Relaxed crystal structures

Ti2MoC2N (P63/mmc), relaxed in r2SCAN:
{"group": "P6_3/mmc", "cell": {"a": 3.002, "c": 15.227}, "sites": [["N", "2a", 0, 0, 0], ["Ti", "4f", "1/3", "2/3", 0.0819], ["Mo", "2b", 0, 0, 0.25], ["C", "4f", "1/3", "2/3", 0.6645]]}

TiMo2C3 (P63/mmc), relaxed in r2SCAN:
{"group": "P6_3/mmc", "cell": {"a": 3.007, "c": 15.736}, "sites": [["Ti", "2a", 0, 0, 0], ["Mo", "4f", "1/3", "2/3", 0.1608], ["C", "2b", 0, 0, 0.25], ["C", "4f", "1/3", "2/3", 0.58]]}

Sc2MoC2N (P63/mmc), relaxed in r2SCAN:
{"group": "P6_3/mmc", "cell": {"a": 3.138, "c": 15.692}, "sites": [["N", "2a", 0, 0, 0], ["Sc", "4f", "1/3", "2/3", 0.0824], ["Mo", "2b", 0, 0, 0.25], ["C", "4f", "1/3", "2/3", 0.6728]]}

Sc2WC2N (P63/mmc), relaxed in r2SCAN:
{"group": "P6_3/mmc", "cell": {"a": 3.124, "c": 15.818}, "sites": [["N", "2a", 0, 0, 0], ["Sc", "4f", "1/3", "2/3", 0.0821], ["W", "2b", 0, 0, 0.25], ["C", "4f", "1/3", "2/3", 0.6718]]}

Hf2MoC2N (P63/mmc), relaxed in r2SCAN:
{"group": "P6_3/mmc", "cell": {"a": 3.139, "c": 15.956}, "sites": [["N", "2a", 0, 0, 0], ["Hf", "4f", "1/3", "2/3", 0.0849], ["Mo", "2b", 0, 0, 0.25], ["C", "4f", "1/3", "2/3", 0.6704]]}

Ti2MoC2O (P63/mmc), relaxed in PBEsol:
{"group": "P6_3/mmc", "cell": {"a": 2.987, "c": 15.197}, "sites": [["O", "2a", 0, 0, 0], ["Ti", "4f", "1/3", "2/3", 0.0841], ["Mo", "2b", 0, 0, 0.25], ["C", "4f", "1/3", "2/3", 0.6643]]}

Zr2NbC3 (P63/mmc), relaxed in PBEsol:
{"group": "P6_3/mmc", "cell": {"a": 3.241, "c": 15.932}, "sites": [["C", "2a", 0, 0, 0], ["Zr", "4f", "1/3", "2/3", 0.0853], ["Nb", "2b", 0, 0, 0.25], ["C", "4f", "1/3", "2/3", 0.6704]]}

Zr2NbC3 (P63/mmc), relaxed in r2SCAN:
{"group": "P6_3/mmc", "cell": {"a": 3.264, "c": 16.108}, "sites": [["C", "2a", 0, 0, 0], ["Zr", "4f", "1/3", "2/3", 0.0851], ["Nb", "2b", 0, 0, 0.25], ["C", "4f", "1/3", "2/3", 0.6699]]}

Ti2MoC2N (R-3m), relaxed in r2SCAN:
{"group": "R-3m", "cell": {"a": 3.006, "c": 45.486}, "sites": [["Ti", "3a", 0, 0, 0], ["Ti", "3b", 0, 0, 0.5], ["Ti", "6c", 0, 0, 0.1127], ["Mo", "6c", 0, 0, 0.2768], ["C", "6c", 0, 0, 0.3612], ["C", "6c", 0, 0, 0.4184], ["N", "6c", 0, 0, 0.1939]]}

Ti2MoC2N (P-3m1), relaxed in r2SCAN:
{"group": "P-3m1", "cell": {"a": 3.043, "c": 7.453}, "sites": [["N", "1a", 0, 0, 0], ["Ti", "2d", "1/3", "2/3", 0.1699], ["Mo", "1b", 0, 0, 0.5], ["C", "2d", "1/3", "2/3", 0.6723]]}

Ti2MoC2N (P21/m), relaxed in r2SCAN:
{"group": "P2_1/m", "cell": {"a": 5.276, "b": 3.041, "c": 7.466, "beta": 89.77}, "sites": [["N", "2e", 0.2478, 0.25, -0.002], ["Ti", "2e", 0.5805, 0.25, 0.1681], ["Ti", "2e", 0.9193, 0.25, 0.8274], ["C", "2e", 0.9157, 0.25, 0.332], ["C", "2e", 0.586, 0.25, 0.6784], ["Mo", "2e", 0.2713, 0.25, 0.5003]]}
